Relaxed point defects in YMg2 (Cmcm)

Each is one defect in a periodic cell, named by the atoms that it adds and removes. Nearby atoms may have rearranged, and its site needn't be the most stable one. Unless it was free, the lattice is the bulk crystal's, which may come from another functional.

One interstitial H atom (HMg20Y10, net moment 1.2 μB), relaxed in r2SCAN with the lattice free:
31
Lattice="5.1986 0 0 0 0.0003 5.1999 -7.7979 -28.3848 -0.0017" pbc="T T T"
Y -2.613 -27.177 1.267
Mg -5.218 -25.055 1.277
Y -2.619 -23.218 1.272
Mg -5.219 -21.424 1.275
Mg -2.621 -19.608 1.273
Mg -0.021 -17.788 1.274
Y -2.62 -15.984 1.273
Mg -0.021 -14.172 1.272
Mg -2.62 -12.36 1.272
Mg -0.021 -10.544 1.273
Y 2.578 -8.733 1.272
Mg -0.022 -6.923 1.273
Mg 2.576 -5.117 1.27
Mg -0.022 -3.272 1.273
Y 2.563 -1.243 1.254
Y -5.235 -27.096 3.891
Mg -2.622 -25.067 3.872
Mg -5.222 -23.222 3.876
Mg -2.621 -21.416 3.872
Y -5.22 -19.606 3.874
Mg -2.621 -17.795 3.873
Mg -0.021 -15.979 3.873
Mg -2.62 -14.167 3.873
Y -0.021 -12.356 3.873
Mg -2.62 -10.551 3.872
Mg -0.021 -8.731 3.872
Mg 2.579 -6.915 3.871
Y -0.02 -5.121 3.874
Mg 2.58 -3.285 3.869
Y -0.014 -1.162 3.878
H -6.504 -28.362 5.172
